Relaxed structures: amorphous Sn72W18Si10 oxide

A learned potential made each cell by melting and quenching, and DFT then relaxed it at 0 K.

A cell of the glass, with its volume free (O70Si3Sn23W6), relaxed in r2SCAN+rVV10:
102
Lattice="11.0489 0 0 0 11.0489 0 0 0 11.0489" pbc="T T T"
Sn 9.94 1.249 0.333
O 10.981 2.917 0.25
O 2.828 6.468 0.36
O 9.129 10.245 0.628
O 6.474 10.413 0.575
Sn 4.773 3.895 0.677
O 2.499 9.651 0.755
Sn 4.637 9.381 0.94
O 4.361 1.278 1.142
Sn 6.381 1.324 1.14
W 8.041 8.92 1.2
O 5.677 5.718 1.33
Sn 1.391 3.493 1.478
O 2.011 1.549 1.695
O 8.284 1.509 1.701
O 6.294 8.237 1.717
O 0.897 5.35 1.795
Sn 0.726 10.177 1.876
O 0.706 8.146 2.058
O 10.668 0.844 2.198
O 3.385 4.007 2.171
O 9.071 7.863 2.203
O 5.842 3.053 2.332
Sn 2.205 6.739 2.283
O 3.844 7.968 2.252
W 3.327 0.762 2.669
O 4.829 10.511 2.751
Sn 5.473 6.906 3.005
O 7.669 9.98 2.96
Sn 9.017 0.35 3.283
O 2.173 10.52 3.259
O 10.423 9.842 3.54
O 0.941 3.191 3.558
O 9.492 4.036 3.62
O 3.804 5.946 3.715
Sn 4.594 3.752 3.843
Sn 10.678 7.874 3.786
O 3.673 1.856 3.994
O 6.272 5.229 3.962
O 1.382 6.806 4.179
O 6.954 1.018 4.272
Sn 6.142 10.024 4.347
O 5.983 8.059 4.501
Sn 8.118 5.048 4.649
O 9.598 1.51 4.728
W 10.684 3.041 4.744
O 9.262 6.739 4.677
Si 7.014 2.096 5.519
O 5.551 2.858 5.523
O 3.386 4.165 5.499
Sn 2.921 6.16 5.505
O 4.554 10.381 5.49
O 7.995 3.368 5.663
O 7.773 9.947 5.745
O 0.662 2.024 5.948
O 10.802 8.434 5.903
O 10.505 4.426 5.979
O 1.882 10.567 6.012
O 2.836 8.178 6.109
O 7.49 6.357 6.334
Si 3.29 9.801 6.273
Sn 9.134 7.5 6.613
O 4.907 5.843 6.714
O 7.295 1.199 6.837
O 1.483 5.991 6.858
Sn 0.693 0.509 7.21
Sn 4.667 3.78 7.151
Si 6.156 6.755 7.27
O 5.755 8.317 7.3
Sn 1.105 7.893 7.38
W 8.118 10.633 7.405
O 9.787 0.32 7.623
O 3.976 2.12 7.95
Sn 11.021 4.795 7.918
O 8.635 8.904 7.877
O 3.541 9.929 7.881
O 10.385 6.731 7.972
O 6.466 3.584 8.203
O 0.644 3.013 8.316
O 3.118 4.579 8.298
O 9.14 4.186 8.539
O 0.84 9.538 8.453
O 6.738 6.338 8.69
O 6.868 10.597 8.739
O 2.69 7.454 8.847
Sn 5.215 9.467 8.838
O 1.738 0.856 8.895
Sn 2.448 2.731 9.027
W 7.753 3.52 9.465
O 1.06 5.415 9.631
W 2.797 5.886 9.73
Sn 2.117 10.232 9.906
O 8.552 1.924 9.993
O 4.685 5.238 10.103
O 4.156 10.502 10.214
O 5.098 8.111 10.351
Sn 6.34 6.49 10.605
O 6.113 2.696 10.718
O 7.634 4.815 10.689
O 2.795 3.557 10.819
O 7.866 7.842 10.79
O 0.422 10.864 10.986

A cell of the glass, with its volume free (O70Si3Sn23W6), relaxed in r2SCAN+rVV10:
102
Lattice="11.0832 0 0 0 11.0832 0 0 0 11.0832" pbc="T T T"
O 9.135 2.661 0.045
W 8.545 1.066 0.075
Sn 10.12 6.592 0.259
O 4.123 0.38 0.384
O 2.834 2.95 0.389
Si 2.036 8.174 0.413
O 1.619 9.796 0.383
O 6.071 9.283 0.512
Sn 6.271 7.332 0.55
Sn 4.941 4.042 0.715
O 9.796 11 0.741
O 6.308 5.438 0.889
O 0.148 5.163 1.302
O 7.449 1.131 1.537
O 3.452 5.203 1.49
O 10.436 8.244 1.508
O 1.492 0.859 1.835
Sn 1.824 4.011 1.808
Sn 0.257 10.21 1.82
O 9.049 5.904 1.882
O 2.105 7.784 1.971
O 5.03 7.414 2.327
O 5.571 3.201 2.438
O 7.412 8.066 2.412
O 0.107 3.119 2.455
W 10.06 4.53 2.858
O 8.622 3.494 2.979
Sn 3.342 6.606 3.018
Sn 9.27 7.837 3.043
Sn 7.146 2.132 3.224
O 9.845 9.939 3.202
O 2.826 3.019 3.298
Si 6.055 8.204 3.332
O 1.744 5.477 3.461
O 5.457 9.671 3.458
Sn 2.548 1.004 3.588
O 1.739 10.139 3.574
O 4.584 1.284 3.88
O 10.129 6.231 3.988
O 7.443 0.416 4.273
Sn 4.561 3.384 4.349
O 4.602 5.407 4.363
O 9.993 1.14 4.5
O 3.346 8.03 4.561
O 10.805 4.103 4.676
O 6.346 7.495 4.725
O 6.5 3.01 4.927
O 8.89 8.503 4.94
Sn 5.581 10.936 4.895
O 0.846 7.787 4.982
W 9.535 10.566 5.02
O 1.576 1.358 5.214
Sn 0.811 5.763 5.236
W 2.031 9.12 5.161
O 8.032 5.251 5.492
O 3.562 10.65 5.465
O 0.016 10.053 5.601
Sn 0.01 2.376 5.773
Sn 5.492 6.293 6.034
O 2.528 5.326 6.096
O 3.748 2.97 6.221
Sn 8.9 6.961 6.238
O 9.171 2.748 6.347
O 8.612 10.755 6.585
W 7.782 3.839 6.708
O 10.71 6.262 6.776
O 5.767 10.914 6.834
O 2.173 9.385 6.943
Si 2.595 3.965 6.976
O 5.843 4.537 7.011
O 4.403 7.52 7.018
O 1.072 3.441 7.064
O 7.113 7.055 7.136
O 10.991 0.944 7.281
Sn 3.561 10.904 7.519
O 6.862 2.307 7.631
O 9.329 8.071 7.944
Sn 7.407 0.373 8.022
O 8.33 4.654 8.103
O 2.019 6.998 8.232
Sn 5.007 3.072 8.299
O 3.308 4.117 8.43
Sn 0.15 7.345 8.586
O 4.538 1.151 8.681
O 2.06 0.442 8.846
W 0.07 0.234 8.876
Sn 3.804 7.593 8.862
Sn 7.546 7.83 8.914
O 0.135 9.545 8.866
O 6.93 9.718 8.922
O 4.124 9.614 8.95
O 9.237 0.539 9.24
O 10.177 5.95 9.516
O 5.725 7.144 9.61
O 6.925 0.849 10.069
O 5.625 3.405 10.123
Sn 5.39 10.528 10.288
O 0.435 1.236 10.395
O 0.822 7.457 10.661
O 8.2 7.448 10.769
O 3.441 7.782 10.812
Sn 2.362 1.014 10.974

A cell of the glass, with its volume free (O69Si4Sn23W5), relaxed in r2SCAN+rVV10:
101
Lattice="11.2529 0 0 0 11.2529 0 0 0 11.2529" pbc="T T T"
O 11.061 10.658 0.467
O 8.372 2.452 0.736
O 2.485 3.036 0.78
O 6.195 8.421 0.913
O 2.974 10.955 0.946
O 2.801 6.113 1.038
O 10.217 4.464 1.247
Sn 9.416 9.814 1.247
O 1.596 8.594 1.345
O 5.741 1.79 1.394
Sn 3.613 1.592 1.508
O 8.225 0.121 1.695
Sn 1.271 10.547 1.976
Si 8.831 1.647 2.073
O 10.371 1.634 2.429
Si 6.9 8.439 2.357
O 8.519 8.426 2.37
O 0.143 6.747 2.486
O 1.745 1.076 2.71
O 10.776 9.813 2.844
O 4.575 0.278 3.014
O 1.111 3.935 3.027
O 6.511 6.993 3.035
Sn 10.617 5.07 3.143
O 3.996 2.738 3.211
Sn 1.766 7.636 3.218
O 4.394 5.319 3.268
O 7.894 2.112 3.354
O 8.465 5.056 3.404
O 6.357 9.598 3.352
Sn 5.804 1.863 3.532
O 2.269 9.64 3.545
O 3.997 7.867 3.572
Si 5.066 6.646 3.787
Sn 0.47 2.096 3.901
Sn 2.907 4.232 4.016
Sn 4.213 9.925 4.094
O 10.293 3.475 4.501
O 2.013 6.068 4.585
Sn 8.064 6.513 4.736
Sn 10.273 9.389 4.745
O 8.857 10.864 4.707
O 6.268 3.447 4.831
Sn 8.327 3.491 4.851
O 10.135 6.13 4.953
O 0.621 8.195 4.952
O 11.199 0.687 5.215
O 6.232 0.783 5.222
O 1.898 2.9 5.224
O 8.412 8.383 5.219
O 5.802 6.507 5.257
Sn 7.085 10.109 5.317
O 3.247 0.013 5.443
O 5.276 9.455 5.727
O 3.798 4.423 6.004
Sn 0.539 6.391 5.984
O 7.826 5.088 6.132
O 8.469 2.203 6.428
Sn 5.75 4.801 6.369
Sn 9.656 0.538 6.482
O 10.391 9.87 6.711
Sn 2.3 3.546 7.096
W 3.048 0.219 7.171
Sn 6.633 1.468 7.164
O 0.943 4.944 7.217
O 7.729 10.998 7.157
O 1.688 10.009 7.327
O 4.52 1.468 7.433
O 11.09 7.505 7.496
O 1.931 1.562 7.576
O 3.844 8.019 7.564
O 6.105 3.381 7.689
O 5.564 6.002 8.052
O 10.573 1.048 8.226
W 0.364 9.085 8.18
O 3.984 10.488 8.397
O 3.136 3.668 8.889
W 4.708 7.348 8.864
O 10.399 9.866 9.232
O 6.641 1.649 9.328
Sn 4.909 2.75 9.294
O 6.224 8.305 9.489
O 1.233 8.268 9.566
O 9.697 4.403 9.734
O 3.406 6.334 9.733
O 1.424 11.17 9.795
W 10.834 0.465 9.927
Sn 3.447 10.724 10.292
O 9.098 0.505 10.414
O 3.811 8.741 10.431
O 4.083 1.334 10.517
O 1.061 4.941 10.485
O 11.252 2.162 10.665
O 5.015 4.109 10.721
Si 6.763 9.135 10.799
O 6.109 10.625 10.798
W 10.853 3.963 10.901
O 8.376 9.155 10.928
Sn 3.098 4.562 10.977
Sn 2.322 7.569 11.08
Sn 7.108 1.082 11.203

A cell of the glass, with its volume free (O70Si3Sn23W6), relaxed in r2SCAN+rVV10:
102
Lattice="11.2146 0 0 0 11.2146 0 0 0 11.2146" pbc="T T T"
O 0.426 9.686 0.109
Sn 10.171 8.363 0.376
W 8.155 10.88 0.427
O 5.172 7.841 0.49
O 7.066 5.71 0.613
Sn 3.279 0.133 0.67
O 2.529 6.764 0.812
Sn 3.81 3.581 0.922
O 1.707 3.478 1.083
O 9.193 4.043 1.06
O 5.847 3.276 1.248
W 11.16 3.728 1.427
O 2.959 9.376 1.363
O 9.083 9.681 1.41
O 5.022 11.193 1.725
O 7.754 0.788 1.789
O 1.841 0.533 1.987
O 0.091 5.385 2.044
Sn 5.14 9.046 2.024
Sn 7.461 4.538 2.102
O 11.212 8.208 2.179
Sn 1.091 9.943 2.237
Si 3.071 6.426 2.297
Sn 6.034 1.602 2.37
O 3.668 4.922 2.363
O 4.025 2.237 2.861
O 10.944 2.811 2.939
O 6.891 9.168 2.945
O 4.223 7.403 2.991
O 10.605 10.963 3.083
O 8.384 5.79 3.311
O 7.252 3.004 3.354
O 1.969 6.783 3.538
Sn 11.17 6.722 3.569
O 4.52 9.744 3.998
O 1.763 9.592 4.148
O 6.173 0.975 4.392
W 3.646 2.414 4.645
Sn 6.42 10.168 4.566
W 10.033 0.128 4.71
O 9.865 7.575 4.737
Sn 3.299 8.28 4.664
O 2.186 3.41 4.819
O 8.384 10.706 4.836
O 11.134 5.104 4.884
Sn 0.076 3.093 5.004
O 0.548 1.167 5.142
O 9.375 1.987 5.078
Sn 8.355 6.347 5.196
Sn 7.245 2.561 5.323
O 3.278 0.848 5.4
O 5.056 3.135 5.421
O 7.372 4.534 5.689
O 10.891 10.206 5.781
Sn 1.69 10.804 5.918
O 3.749 6.932 5.997
O 6.863 7.17 6.214
O 6.288 9.716 6.412
O 2.837 9.29 6.495
O 9.285 5.616 6.855
O 0.807 7.352 6.864
O 0.138 3.563 6.96
Sn 0.056 5.592 7.007
Si 6.931 8.457 7.226
O 7.42 2.527 7.345
O 8.55 8.568 7.502
Sn 2.669 7.525 7.582
Sn 7.591 4.682 7.726
O 1.767 0.239 7.836
O 2.405 5.319 7.767
O 5.557 5.045 7.879
O 3.88 3.07 8.125
O 4.769 0.477 8.226
O 10.666 9.945 8.317
O 8.097 10.912 8.312
O 10.217 1.736 8.401
W 3.957 4.813 8.624
O 6.119 8.659 8.628
Si 9.111 9.64 8.569
Sn 3.183 1.367 8.952
Sn 8.258 1.585 9.027
W 11.142 3.165 9.039
O 10.976 4.999 8.977
O 7.728 6.149 9.024
O 1.639 2.792 9.11
O 3.882 6.871 9.099
O 2.005 8.541 9.322
O 8.573 3.636 9.366
Sn 0.988 10.262 9.418
Sn 5.827 10.485 9.383
O 8.98 9.19 10.136
O 6.809 0.929 10.245
O 1.932 0.487 10.351
O 3.963 4.598 10.417
O 4.076 10.09 10.368
Sn 8.57 5.373 10.599
O 9.317 0.656 10.663
Sn 3.475 8.046 10.749
O 10.872 3.025 10.846
O 3.886 1.891 11.03
O 10.092 6.518 11.1
O 6.703 9.9 11.205

A cell of the glass, with its volume free (O70Si3Sn23W6), relaxed in r2SCAN+rVV10:
102
Lattice="11.1389 0 0 0 11.1389 0 0 0 11.1389" pbc="T T T"
O 7.481 0.295 0.125
O 5.955 6.359 0.35
Sn 7.82 7.123 0.296
O 0.903 8.131 0.333
O 10.532 5.367 0.704
O 4.893 3.774 0.776
O 10.908 10.76 0.774
O 10.456 2.194 1.084
O 7.652 8.978 1.242
Sn 2.638 8.297 1.272
O 1.723 4.112 1.503
Sn 3.489 4.936 1.473
O 5.31 10.843 1.473
Sn 6.583 3.382 1.625
O 2.166 10.196 1.586
W 7.144 10.654 1.661
O 8.505 6.412 2.03
O 2.94 1.695 2.159
O 8.522 3.497 2.188
O 3.003 6.687 2.238
Sn 9.898 4.986 2.498
O 8.659 0.155 2.591
Sn 3.662 0.005 2.729
O 6.493 1.65 2.787
Sn 0.542 10.399 2.777
O 5.956 7.39 2.912
Sn 9.583 1.93 3.021
O 3.974 9.108 2.954
Sn 1.752 2.919 3.105
O 6.342 4.754 3.161
O 0.243 1.112 3.274
O 10.946 3.61 3.382
O 3.584 4.236 3.46
O 11.012 8.724 3.512
O 6.507 9.959 3.485
Si 5.384 8.704 3.572
Sn 7.457 6.428 3.796
O 2.117 10.668 4.152
Si 5.942 1.441 4.338
O 4.529 0.718 4.385
O 9.341 5.67 4.357
O 8.322 8.14 4.572
Sn 4.943 4.625 4.821
O 9.15 2.058 4.891
O 1.94 2.818 5.055
O 6.147 2.886 5.09
O 5.493 8.723 5.207
O 6.888 0.62 5.448
O 6.326 6.004 5.412
Sn 10.311 8.37 5.356
Sn 7.378 9.793 5.381
O 0.485 6.606 5.836
O 9.275 10.164 5.848
O 3.941 6.16 6.086
O 3.069 8.585 6.09
Sn 2.224 10.367 6.095
Sn 7.878 2.352 6.296
Si 0.973 2.625 6.311
Sn 9.917 5.337 6.346
O 0.542 1.032 6.384
O 4.259 3.562 6.521
O 10.899 3.659 6.458
O 8.079 4.33 6.506
O 0.43 9.562 6.477
Sn 5.494 7.381 6.712
Sn 2.189 7.022 6.924
O 9.463 7.316 6.913
O 6.916 9.015 7.188
Sn 10.337 11.011 7.421
O 3.167 0.066 7.597
O 8.735 1.134 7.695
O 1.918 2.827 7.663
O 7.049 6.561 7.865
W 3.765 4.052 8.144
O 2.496 5.326 8.111
O 7.029 2.771 8.263
O 9.425 5.098 8.356
Sn 8.245 8.13 8.418
Sn 7.38 4.738 8.523
O 4.522 7.585 8.464
O 1.667 8.197 8.464
O 9.833 9.421 8.703
O 5.278 4.892 8.771
Sn 2.286 1.263 8.868
O 6.449 0.245 9.03
O 0.437 0.361 8.99
O 3.768 2.631 9.286
O 0.421 6.008 9.462
W 7.597 1.394 9.57
Sn 0.155 8.094 9.671
O 10.774 3.289 9.92
O 6.792 8.067 9.927
O 9.375 0.929 10.004
W 10.254 4.958 10.079
O 9.391 7.374 10.116
W 4.851 7.199 10.232
O 8.206 5.122 10.446
O 3.574 6.011 10.67
O 1.659 1.453 10.778
O 7.136 2.663 10.842
W 10.985 1.108 10.923
O 4.142 8.613 11.082

A cell of the glass, with its volume free (O70Si3Sn23W6), relaxed in r2SCAN+rVV10:
102
Lattice="10.9917 0 0 0 10.9917 0 0 0 10.9917" pbc="T T T"
O 6.241 4.433 0.077
W 9.775 9.566 0.101
O 4.155 2.129 0.178
O 7.508 2.213 0.441
O 2.509 0.193 0.538
W 2.238 5.305 0.461
O 3.766 8.119 0.526
O 2.043 3.578 0.699
O 6.176 7.313 0.682
O 5.495 10.444 0.705
O 0.395 1.73 0.861
O 7.899 9.485 0.974
O 9.791 7.975 1.144
O 9.341 3.855 1.229
Sn 7.253 0.368 1.267
Sn 10.202 5.881 1.336
Sn 7.327 4.203 1.698
O 3.521 5.478 1.743
O 1.618 9.245 1.729
Sn 4.125 0.697 1.773
O 1.187 6.742 1.884
Sn 7.681 7.764 1.926
O 10.269 10.457 1.88
Sn 1.135 0.299 2.186
O 8.391 5.957 2.245
Sn 4.588 7.076 2.153
O 5.869 1.446 2.337
O 2.541 1.737 2.757
O 5.94 5.509 2.78
Si 1.645 8.03 2.861
O 5.978 8.257 3.012
O 8.097 0.572 3.184
O 10.714 5.169 3.231
O 3.596 10.412 3.296
O 3.141 7.699 3.411
O 7.123 3.476 3.606
O 8.449 8.617 3.672
Sn 9.591 10.288 3.724
O 0.644 8.644 4.003
O 0.354 0.344 4.055
Sn 6.481 1.523 4.279
O 4.723 2.355 4.643
O 1.052 3.174 4.737
W 6.112 5.063 4.668
O 5.905 10.55 4.66
Sn 2.8 2.147 4.769
Sn 6.756 8.69 4.788
W 0.025 4.652 4.891
O 4.458 5.34 5.003
O 6.992 6.591 5.18
Sn 4.011 9.95 5.315
O 2.551 0.367 5.617
O 9.414 4.349 5.617
O 0.886 5.937 5.731
Sn 0.886 10.011 5.703
O 9.764 10.095 5.654
O 6.564 3.953 6.038
O 5.175 8.305 6.004
O 7.379 1.405 6.096
O 2.491 8.854 6.278
O 2.975 3.265 6.538
O 7.455 9.405 6.596
Sn 8.174 3.167 6.948
O 0.058 8.397 6.864
O 9.947 2.284 7.056
O 4.784 10.872 7.162
O 0.526 0.046 7.395
O 2.949 5.887 7.435
Sn 1.525 7.272 7.506
Sn 9.312 9.064 7.453
Sn 6.409 7.872 7.667
Sn 6.91 0.321 7.828
O 8.353 7.283 7.81
Si 10.386 1.02 7.943
W 3.141 4.19 8.05
O 7.943 4.872 7.997
O 9 0.033 8.088
O 10.859 6.062 8.189
Si 4.092 0.188 8.634
O 7.383 2.241 8.625
O 4.774 3.699 8.608
O 2.795 1.095 8.773
O 1.799 3.478 8.994
W 9.326 5.536 8.971
O 5.22 7.261 9.038
O 6.675 9.538 8.973
O 5.456 0.884 9.262
O 10.906 1.536 9.418
O 1.667 7.875 9.384
O 9.397 8.849 9.52
O 3.815 9.791 9.471
O 9.727 3.87 9.551
O 3.154 5.4 9.97
Sn 5.832 2.758 10.089
Sn 1.98 1.929 10.409
Sn 5.413 8.744 10.426
O 8.838 6.232 10.535
O 0.424 10.057 10.564
Sn 2.252 9.177 10.713
O 8.929 0.307 10.874
Sn 9.66 2.312 10.888
O 0.462 5.541 10.856
